Relaxed structures: I41/a CaWO4(001) on P-43m Cu3NbS4(110)

3 cells of CaWO4(001) on 2 of Cu3NbS4(110), with [100] along [001]; the film is strained by +4.3% and −1.6% in the plane and −0.6% along its normal. The learned potential PET-MAD placed the film on the substrate, for up to three pairs of terminations. DFT then relaxed up to 6 Å on each side of the interface, with the rest of the substrate held and the rest of the film rigid, and the same atoms of each slab alone.

The interface (21 Ca, 30 Cu, 10 Nb, 84 O, 40 S and 21 W atoms), relaxed in r2SCAN+rVV10:
206
Lattice="5.4478 0 0 0 15.4086 0 0 0 53.76" pbc="T T F"
S 4.175 4.192 7.104
S 4.175 11.896 7.104
Cu 2.966 5.982 7.543
Cu 2.966 13.686 7.543
Nb 2.737 3.847 8.926
Nb 2.737 11.551 8.926
S 1.358 2.036 8.993
Cu 0.012 3.937 9.028
S 1.358 9.74 8.993
Cu 0.012 11.641 9.028
S 1.399 5.806 9.1
S 1.399 13.51 9.1
S 4.035 3.815 10.846
S 4.035 11.519 10.846
Cu 2.665 1.929 10.896
Cu 2.665 9.633 10.896
S 4.059 0.001 10.963
Cu 2.767 5.737 10.952
S 4.059 7.705 10.963
Cu 2.767 13.441 10.952
Cu 0 0 12.846
Nb 2.724 0 12.846
S 1.389 1.887 12.846
S 1.389 5.817 12.846
Cu 0 7.704 12.846
Nb 2.724 7.704 12.846
S 1.389 9.592 12.846
S 1.389 13.521 12.846
S 4.059 0 14.733
S 4.059 7.704 14.733
Cu 2.724 1.926 14.772
S 4.059 3.852 14.81
Cu 2.724 5.778 14.772
Cu 2.724 9.63 14.772
S 4.059 11.556 14.81
Cu 2.724 13.482 14.772
S 1.389 1.965 16.698
Cu 0 3.852 16.698
Nb 2.724 3.852 16.698
S 1.389 5.74 16.698
S 1.389 9.669 16.698
Cu 0 11.556 16.698
Nb 2.724 11.556 16.698
S 1.389 13.444 16.698
Cu 2.724 1.926 18.624
S 4.059 3.852 18.585
Cu 2.724 5.778 18.624
Cu 2.724 9.63 18.624
S 4.059 11.556 18.585
Cu 2.724 13.482 18.624
S 4.059 0 18.662
S 4.059 7.704 18.662
Cu 0 0 20.55
Nb 2.724 0 20.55
S 1.389 1.887 20.55
S 1.389 5.817 20.55
Cu 0 7.704 20.55
Nb 2.724 7.704 20.55
S 1.389 9.592 20.55
S 1.389 13.521 20.55
S 4.087 7.703 22.418
Cu 2.769 9.631 22.376
S 4.105 11.534 22.45
S 4.034 0.028 22.454
Cu 2.72 5.794 22.472
Cu 2.777 13.449 22.503
Cu 2.628 1.983 22.568
S 3.996 3.894 22.603
S 1.411 9.578 24.225
Cu 0.1 11.461 24.256
Cu 5.438 4.088 24.396
S 1.388 5.958 24.363
Nb 2.809 11.361 24.369
S 1.332 2.184 24.499
Nb 2.701 4.021 24.534
S 1.527 13.332 24.473
Cu 2.761 6.246 26.115
S 4.251 11.304 26.181
Cu 2.909 13.156 26.192
S 4.128 4.465 26.306
O 3.096 7.457 27.634
O 0.803 9.241 27.901
O 3.314 13.749 27.93
O 1.012 4.191 28.026
O 0.757 14.878 28.04
O 3.068 2.183 28.087
W 2.068 8.402 28.767
Ca 4.827 5.771 28.869
Ca 4.893 10.982 28.902
Ca 4.609 0.762 29.028
W 1.906 13.97 29.002
W 2.071 3.256 29.058
O 3.01 9.683 29.64
O 1.266 12.353 29.553
O 1.22 7.166 29.769
O 3.065 4.541 29.902
O 1.006 2.134 30.026
O 2.82 14.993 30.169
O 3.99 7.233 30.61
O 0.226 9.721 30.697
O 3.965 12.332 30.699
O 0.16 14.762 30.681
O 3.85 2.121 30.779
O 0.22 4.632 30.754
Ca 2.089 5.912 31.642
W 4.796 8.464 31.631
Ca 2.084 11.033 31.567
W 4.78 3.369 31.679
W 4.751 13.576 31.718
Ca 1.994 0.87 31.799
O 0.602 7.67 32.627
O 3.49 9.264 32.564
O 0.639 12.783 32.609
O 0.548 2.566 32.726
O 3.524 4.163 32.675
O 3.537 14.396 32.741
O 0.632 0.004 33.493
O 3.483 1.545 33.495
O 0.632 5.14 33.493
O 3.483 6.681 33.495
O 0.632 10.276 33.493
O 3.483 11.817 33.495
W 4.784 0.775 34.465
Ca 2.06 3.342 34.482
W 4.784 5.912 34.465
Ca 2.06 8.478 34.482
W 4.784 11.048 34.465
Ca 2.06 13.615 34.482
O 0.157 2.001 35.474
O 3.97 4.676 35.467
O 0.157 7.138 35.474
O 3.97 9.812 35.467
O 0.157 12.274 35.474
O 3.97 14.948 35.467
O 2.881 2 36.287
O 1.246 4.676 36.291
O 2.881 7.136 36.287
O 1.246 9.813 36.291
O 2.881 12.272 36.287
O 1.246 14.949 36.291
W 2.058 0.775 37.295
Ca 4.783 3.342 37.278
W 2.058 5.911 37.295
Ca 4.783 8.478 37.278
W 2.058 11.047 37.295
Ca 4.783 13.614 37.278
O 3.353 0.001 38.268
O 0.759 1.548 38.264
O 3.353 5.137 38.268
O 0.759 6.684 38.264
O 3.353 10.273 38.268
O 0.759 11.82 38.264
O 3.356 2.572 39.089
O 0.759 4.113 39.091
O 3.356 7.708 39.089
O 0.759 9.249 39.091
O 3.356 12.845 39.089
O 0.759 14.385 39.091
Ca 4.784 0.774 40.078
W 2.06 3.344 40.061
Ca 4.784 5.91 40.078
W 2.06 8.48 40.061
Ca 4.784 11.046 40.078
W 2.06 13.616 40.061
O 1.246 2.108 41.063
O 2.88 4.569 41.07
O 1.246 7.244 41.063
O 2.88 9.706 41.07
O 1.246 12.38 41.063
O 2.88 14.842 41.07
O 3.978 2.113 41.924
O 0.149 4.571 41.927
O 3.978 7.249 41.924
O 0.149 9.707 41.927
O 3.978 12.385 41.924
O 0.149 14.843 41.927
Ca 2.06 0.772 42.902
W 4.784 3.342 42.931
Ca 2.06 5.909 42.902
W 4.784 8.479 42.931
Ca 2.06 11.045 42.902
W 4.784 13.615 42.931
O 0.616 2.459 43.842
O 3.505 4.225 43.844
O 0.616 7.596 43.842
O 3.505 9.361 43.844
O 0.616 12.732 43.842
O 3.505 14.497 43.844
O 3.474 1.707 44.723
O 0.647 4.979 44.733
O 3.474 6.843 44.723
O 0.647 10.115 44.733
O 3.474 11.979 44.723
O 0.647 15.251 44.733
W 4.78 0.773 45.602
Ca 2.06 3.34 45.59
W 4.78 5.909 45.602
Ca 2.06 8.476 45.59
W 4.78 11.046 45.602
Ca 2.06 13.613 45.59
O 0.24 1.908 46.595
O 3.866 4.78 46.596
O 0.24 7.044 46.595
O 3.866 9.916 46.596
O 0.24 12.18 46.595
O 3.866 15.052 46.596

The strained slab of I41/a CaWO4(001) alone (21 Ca, 84 O and 21 W atoms), relaxed in r2SCAN+rVV10:
126
Lattice="5.4478 0 0 0 15.4086 0 0 0 32" pbc="T T F"
O 3.235 2.473 6.675
O 0.892 4.218 6.676
O 3.235 7.609 6.675
O 0.892 9.354 6.676
O 3.235 12.745 6.675
O 0.892 14.49 6.676
Ca 4.789 0.776 7.705
W 2.064 3.345 7.661
Ca 4.789 5.913 7.705
W 2.064 8.482 7.661
Ca 4.789 11.049 7.705
W 2.064 13.618 7.661
O 1.151 2.066 8.577
O 2.979 4.625 8.574
O 1.151 7.202 8.577
O 2.979 9.761 8.574
O 1.151 12.338 8.577
O 2.979 14.898 8.574
O 3.936 2.104 9.459
O 0.194 4.585 9.46
O 3.936 7.24 9.459
O 0.194 9.721 9.46
O 3.936 12.377 9.459
O 0.194 14.857 9.46
Ca 2.065 0.776 10.4
W 4.789 3.344 10.433
Ca 2.065 5.912 10.4
W 4.789 8.48 10.433
Ca 2.065 11.049 10.4
W 4.789 13.617 10.433
O 0.612 2.54 11.403
O 3.514 4.145 11.399
O 0.612 7.676 11.403
O 3.514 9.281 11.399
O 0.612 12.812 11.403
O 3.514 14.418 11.399
O 0.638 0.004 12.235
O 3.488 1.544 12.238
O 0.638 5.14 12.235
O 3.488 6.681 12.238
O 0.638 10.276 12.235
O 3.488 11.817 12.238
W 4.789 0.775 13.207
Ca 2.065 3.342 13.224
W 4.789 5.911 13.207
Ca 2.065 8.478 13.224
W 4.789 11.047 13.207
Ca 2.065 13.614 13.224
O 0.162 2.001 14.216
O 3.975 4.675 14.209
O 0.162 7.137 14.216
O 3.975 9.812 14.209
O 0.162 12.273 14.216
O 3.975 14.948 14.209
O 2.886 1.999 15.029
O 1.251 4.676 15.034
O 2.886 7.136 15.029
O 1.251 9.812 15.034
O 2.886 12.272 15.029
O 1.251 14.948 15.034
W 2.063 0.774 16.038
Ca 4.789 3.341 16.02
W 2.063 5.911 16.038
Ca 4.789 8.477 16.02
W 2.063 11.047 16.038
Ca 4.789 13.614 16.02
O 3.359 0 17.01
O 0.764 1.547 17.006
O 3.359 5.137 17.01
O 0.764 6.684 17.006
O 3.359 10.273 17.01
O 0.764 11.82 17.006
O 3.362 2.572 17.831
O 0.764 4.112 17.834
O 3.362 7.708 17.831
O 0.764 9.249 17.834
O 3.362 12.844 17.831
O 0.764 14.385 17.834
Ca 4.789 0.774 18.82
W 2.065 3.343 18.803
Ca 4.789 5.91 18.82
W 2.065 8.479 18.803
Ca 4.789 11.046 18.82
W 2.065 13.616 18.803
O 1.252 2.107 19.805
O 2.886 4.569 19.812
O 1.252 7.243 19.805
O 2.886 9.705 19.812
O 1.252 12.38 19.805
O 2.886 14.841 19.812
O 3.983 2.112 20.667
O 0.154 4.57 20.669
O 3.983 7.249 20.667
O 0.154 9.706 20.669
O 3.983 12.385 20.667
O 0.154 14.842 20.669
Ca 2.065 0.772 21.644
Ca 2.065 5.908 21.644
Ca 2.065 11.044 21.644
W 4.789 3.342 21.674
W 4.789 8.478 21.674
W 4.789 13.614 21.674
O 0.621 2.459 22.584
O 3.511 4.224 22.587
O 0.621 7.595 22.584
O 3.511 9.36 22.587
O 0.621 12.731 22.584
O 3.511 14.496 22.587
O 3.48 1.706 23.465
O 0.652 4.978 23.476
O 3.48 6.843 23.465
O 0.652 10.115 23.476
O 3.48 11.979 23.465
O 0.652 15.251 23.476
W 4.785 0.773 24.344
Ca 2.065 3.34 24.332
W 4.785 5.909 24.344
Ca 2.065 8.476 24.332
W 4.785 11.045 24.344
Ca 2.065 13.612 24.332
O 0.245 1.907 25.337
O 3.871 4.779 25.338
O 0.245 7.044 25.337
O 3.871 9.915 25.338
O 0.245 12.18 25.337
O 3.871 15.052 25.338
